Relaxed structures from a DFT study of these cases:
- the reaction Hf* + H(Me2amd)(g) → Hf(Me2amd)* + H* (on O) (Me2amd = N,N'-dimethylacetamidinate) at a top Hf atom (originally bonded to 6 O) on bare monoclinic HfO2(-111)
- a top Hf atom (originally bonded to 6 O) carrying 1 Me2amd (the surface has 1 H on its O atoms; Me2amd = N,N'-dimethylacetamidinate) on bare monoclinic HfO2(-111)

They can include metastable forms and reference structures, such as a clean host or a free molecule. Learned potentials proposed many of the starting structures, and made any amorphous part.

A slab (C4H10Hf36N2O72), relaxed in r2SCAN+rVV10 with the first 36 atoms held:
124
Lattice="11.8704 0 0 -4.9449 11.0328 0 0 0 27.5" pbc="T T F"
O 7.925 3.174 6
O 2.319 6.852 6
O -3.286 10.529 6
O 10.59 0.415 6.448
O 4.985 4.093 6.448
O -0.62 7.771 6.448
O 4.385 0.5 6.553
O -1.22 4.177 6.553
O 5.045 7.855 6.553
O 8.164 0.628 6.949
Hf 9.442 2.306 6.904
O 2.559 4.306 6.949
Hf 3.837 5.984 6.904
O -3.046 7.983 6.949
Hf -1.768 9.662 6.904
O 1.771 1.988 7.136
O 8.036 5.665 7.136
O 2.431 9.343 7.136
Hf 3.791 2.556 7.16
Hf -1.815 6.234 7.16
Hf 4.451 9.911 7.16
Hf 6.25 0.095 7.445
Hf 0.579 0.316 7.425
Hf 0.645 3.773 7.445
Hf 6.844 3.994 7.425
Hf 6.91 7.45 7.445
Hf 1.239 7.671 7.425
O 5.826 2.099 7.943
O 0.221 5.776 7.943
O 6.486 9.454 7.943
O -0.571 2.208 8.154
O 5.695 5.886 8.154
O 0.089 9.564 8.154
O 8.513 3.061 8.492
O 2.908 6.738 8.492
O -2.697 10.416 8.492
O 3.735 2.892 9.122
O -1.874 6.544 9.131
O 4.39 10.261 9.134
O 6.64 0.167 9.498
O 1.024 3.856 9.501
O 7.298 7.532 9.497
O 0.232 0.275 9.733
O 6.489 3.941 9.729
O 0.893 7.618 9.729
Hf 5.51 2.017 10.041
Hf -0.12 5.693 10.03
Hf 6.135 9.391 10.024
O 4.228 0.423 10.212
O 4.876 7.789 10.189
Hf -0.295 2.252 10.318
O -1.39 4.103 10.267
Hf 5.984 5.916 10.27
Hf 0.382 9.588 10.269
Hf 8.517 3.5 10.518
Hf 2.937 7.225 10.498
O -1.576 9.021 10.543
Hf -2.664 10.877 10.465
O 9.647 1.672 10.575
O 4.042 5.357 10.576
Hf 2.776 3.769 10.718
Hf -2.842 7.432 10.73
Hf 8.355 0.103 10.777
O 1.787 1.827 11.037
O 8.029 5.492 11.057
O 2.431 9.197 11.057
O 7.232 1.923 11.272
O 1.618 5.598 11.275
O -3.99 9.29 11.266
O 4.49 2.886 11.606
O -1.064 6.596 11.627
O 5.182 10.254 11.635
O -0.22 2.649 12.349
O 6.006 6.424 12.273
O 0.372 9.977 12.288
O 3.213 7.243 12.618
O -2.384 10.933 12.592
O 8.829 3.55 12.712
O 2.428 3.661 12.821
O -3.181 7.373 12.795
O 3.061 11.028 12.872
Hf 1.488 1.708 13.212
Hf 7.653 5.463 13.323
Hf 2 5.664 13.327
Hf -3.595 9.347 13.32
Hf 2.087 9.127 13.354
Hf 7.653 1.991 13.54
O 6.44 3.805 13.514
Hf 4.474 3.209 13.567
Hf -1.124 6.93 13.584
Hf 5.155 10.553 13.596
O 0.288 0.104 13.743
O 5.662 1.448 13.682
O 0.902 7.445 13.704
O 0.093 5.104 13.839
O 6.383 8.802 13.823
Hf -0.518 10.821 13.844
Hf -1.304 3.516 13.937
Hf 5.067 7.141 13.869
O 9.693 1.49 14.027
O 3.858 5.274 14.22
O -2.337 5.454 14.243
O -1.741 8.955 14.22
O 3.267 1.66 14.32
O 3.942 9.015 14.337
O 6.579 6.255 14.777
O 0.996 9.981 14.78
O 0.46 2.606 14.865
H 0.248 1.974 15.558
N 7.68 2.321 15.759
H 6.154 0.916 15.993
N 9.729 3.419 16.008
H -0.35 4.447 16.321
H 5.666 2.566 16.441
C 6.492 1.836 16.462
C 8.55 3.037 16.487
C -1.296 4.276 16.838
H -1.748 5.257 17.021
H 6.693 1.6 17.507
H -1.047 3.815 17.799
C 8.156 3.443 17.888
H 7.104 3.719 17.922
H 8.735 4.287 18.243
H 8.303 2.618 18.59

A slab (C4H10Hf36N2O72), relaxed in r2SCAN+rVV10 with the first 36 atoms held:
124
Lattice="11.8704 0 0 -4.9449 11.0328 0 0 0 27.5" pbc="T T F"
O 7.925 3.174 6
O 2.319 6.852 6
O -3.286 10.529 6
O 10.59 0.415 6.448
O 4.985 4.093 6.448
O -0.62 7.771 6.448
O 4.385 0.5 6.553
O -1.22 4.177 6.553
O 5.045 7.855 6.553
O 8.164 0.628 6.949
Hf 9.442 2.306 6.904
O 2.559 4.306 6.949
Hf 3.837 5.984 6.904
O -3.046 7.983 6.949
Hf -1.768 9.662 6.904
O 1.771 1.988 7.136
O 8.036 5.665 7.136
O 2.431 9.343 7.136
Hf 3.791 2.556 7.16
Hf -1.815 6.234 7.16
Hf 4.451 9.911 7.16
Hf 6.25 0.095 7.445
Hf 0.579 0.316 7.425
Hf 0.645 3.773 7.445
Hf 6.844 3.994 7.425
Hf 6.91 7.45 7.445
Hf 1.239 7.671 7.425
O 5.826 2.099 7.943
O 0.221 5.776 7.943
O 6.486 9.454 7.943
O -0.571 2.208 8.154
O 5.695 5.886 8.154
O 0.089 9.564 8.154
O 8.513 3.061 8.492
O 2.908 6.738 8.492
O -2.697 10.416 8.492
O 3.739 2.897 9.122
O -1.878 6.544 9.132
O 4.388 10.248 9.134
O 6.639 0.167 9.497
O 1.025 3.866 9.499
O 7.296 7.52 9.501
O 0.228 0.268 9.74
O 6.498 3.948 9.726
O 0.886 7.615 9.724
Hf 5.511 2.018 10.038
Hf -0.125 5.69 10.033
Hf 6.138 9.389 10.023
O 4.228 0.43 10.217
O 4.879 7.783 10.214
Hf -0.28 2.248 10.318
O -1.389 4.098 10.252
Hf 5.97 5.912 10.272
Hf 0.379 9.59 10.266
Hf 8.533 3.476 10.506
Hf 2.926 7.221 10.485
O -1.576 9.023 10.541
Hf -2.67 10.901 10.491
O 9.65 1.659 10.565
O 4.033 5.362 10.567
Hf 2.767 3.757 10.725
Hf -2.832 7.449 10.724
Hf 8.352 0.098 10.778
O 1.79 1.845 11.027
O 8.039 5.478 11.073
O 2.422 9.191 11.052
O 7.234 1.924 11.269
O 1.611 5.603 11.285
O -3.991 9.28 11.266
O 4.518 2.922 11.599
O -1.076 6.591 11.631
O 5.171 10.234 11.636
O -0.248 2.655 12.324
O 6.017 6.363 12.308
O 0.36 9.98 12.281
O 3.232 7.235 12.607
O -2.383 10.912 12.606
O 8.799 3.562 12.707
O 2.455 3.684 12.833
O -3.198 7.347 12.798
O 3.05 11.025 12.864
Hf 7.766 5.384 13.22
Hf 1.399 1.769 13.345
Hf 1.988 5.665 13.338
Hf -3.597 9.337 13.32
Hf 2.051 9.159 13.357
O 5.66 1.449 13.605
Hf 7.657 1.99 13.554
Hf 4.477 3.195 13.558
Hf -1.126 6.925 13.594
Hf 5.155 10.543 13.592
O 0.255 0.055 13.693
O 6.451 3.841 13.669
O 0.905 7.464 13.672
Hf 4.979 7.165 13.797
O 6.376 8.727 13.83
Hf -0.55 10.839 13.828
O 0.093 5.154 13.867
O 9.673 1.469 13.999
Hf -1.195 3.441 14.035
O -1.745 8.938 14.219
O 3.294 1.672 14.326
O 3.875 5.33 14.261
O -2.347 5.451 14.279
O 3.928 8.998 14.321
O 0.433 2.61 14.807
O 0.979 10.008 14.774
O 6.574 6.241 14.894
H 6.319 5.471 15.415
H 5.624 1.649 15.839
N 7.648 2.168 15.792
N 9.686 3.274 16.033
H -0.597 4.596 16.336
C 6.459 1.729 16.528
C 8.641 2.658 16.554
C -1.254 3.954 16.928
H 6.579 0.736 16.974
H 6.173 2.434 17.314
H -0.597 3.259 17.461
H -1.767 4.602 17.645
C 8.55 2.524 18.056
H 8.05 1.601 18.337
H 9.538 2.534 18.507
H 7.98 3.349 18.493

A slab (C4H10Hf36N2O72), relaxed in r2SCAN+rVV10 with the first 36 atoms held:
124
Lattice="11.8704 0 0 -4.9449 11.0328 0 0 0 27.5" pbc="T T F"
O 7.925 3.174 6
O 2.319 6.852 6
O -3.286 10.529 6
O 10.59 0.415 6.448
O 4.985 4.093 6.448
O -0.62 7.771 6.448
O 4.385 0.5 6.553
O -1.22 4.177 6.553
O 5.045 7.855 6.553
O 8.164 0.628 6.949
Hf 9.442 2.306 6.904
O 2.559 4.306 6.949
Hf 3.837 5.984 6.904
O -3.046 7.983 6.949
Hf -1.768 9.662 6.904
O 1.771 1.988 7.136
O 8.036 5.665 7.136
O 2.431 9.343 7.136
Hf 3.791 2.556 7.16
Hf -1.815 6.234 7.16
Hf 4.451 9.911 7.16
Hf 6.25 0.095 7.445
Hf 0.579 0.316 7.425
Hf 0.645 3.773 7.445
Hf 6.844 3.994 7.425
Hf 6.91 7.45 7.445
Hf 1.239 7.671 7.425
O 5.826 2.099 7.943
O 0.221 5.776 7.943
O 6.486 9.454 7.943
O -0.571 2.208 8.154
O 5.695 5.886 8.154
O 0.089 9.564 8.154
O 8.513 3.061 8.492
O 2.908 6.738 8.492
O -2.697 10.416 8.492
O 3.745 2.906 9.117
O -1.867 6.57 9.132
O 4.388 10.258 9.135
O 6.641 0.162 9.5
O 1.027 3.871 9.496
O 7.301 7.538 9.497
O 0.221 0.264 9.736
O 6.492 3.945 9.739
O 0.898 7.627 9.724
Hf 5.512 2.02 10.039
Hf -0.124 5.697 10.03
Hf 6.138 9.389 10.027
O 4.223 0.421 10.196
O -1.393 4.112 10.221
O 4.871 7.784 10.169
Hf -0.286 2.256 10.31
Hf 5.989 5.918 10.277
Hf 0.365 9.596 10.267
Hf 8.529 3.514 10.528
Hf 2.945 7.203 10.472
Hf -2.679 10.901 10.478
O 9.65 1.669 10.573
O 4.051 5.352 10.607
O -1.572 9.03 10.559
Hf 2.764 3.749 10.719
Hf -2.838 7.442 10.737
Hf 8.366 0.118 10.767
O 1.773 1.842 11.013
O 8.044 5.512 11.051
O 2.433 9.183 11.063
O 7.236 1.917 11.267
O 1.617 5.614 11.278
O -3.992 9.286 11.281
O 4.454 2.821 11.601
O -1.055 6.6 11.64
O 5.161 10.225 11.644
O -0.258 2.702 12.306
O 6.052 6.502 12.262
O 0.411 10.019 12.308
O 3.212 7.273 12.609
O -2.346 10.915 12.589
O 8.862 3.576 12.684
O 2.443 3.699 12.815
O -3.153 7.383 12.824
O 3.046 11.024 12.867
Hf 2.179 9.087 13.218
Hf 1.379 1.813 13.323
O 6.407 3.832 13.264
Hf 7.701 5.44 13.306
Hf 2.005 5.682 13.328
Hf -3.592 9.357 13.333
Hf 7.655 2.045 13.494
O 0.258 0.098 13.613
Hf 4.473 3.228 13.55
Hf -1.119 6.924 13.601
Hf 5.156 10.573 13.602
O 5.688 1.441 13.764
O 0.927 7.52 13.76
Hf -0.608 10.896 13.774
O 0.106 5.184 13.862
Hf 5.115 7.136 13.873
O 6.403 8.814 13.922
Hf -1.222 3.496 14.019
O 9.632 1.487 14.058
O 3.871 5.298 14.206
O 3.274 1.669 14.293
O -2.321 5.452 14.287
O -1.704 9.011 14.256
O 3.931 9.016 14.324
O 0.43 2.643 14.777
O 6.579 6.184 14.768
O 0.99 9.988 14.885
H 0.733 9.24 15.435
H 5.823 3.878 15.54
N 7.644 2.839 15.593
C 6.311 3.103 16.15
N 9.868 3.274 16.134
H 5.687 2.206 16.207
C 8.654 2.948 16.497
H -0.105 3.888 16.733
H 6.35 3.562 17.136
C -0.976 3.399 17.164
H -0.631 2.422 17.523
C 8.374 2.654 17.954
H -1.325 3.987 18.016
H 7.477 2.054 18.071
H 9.212 2.107 18.383
H 8.257 3.569 18.541
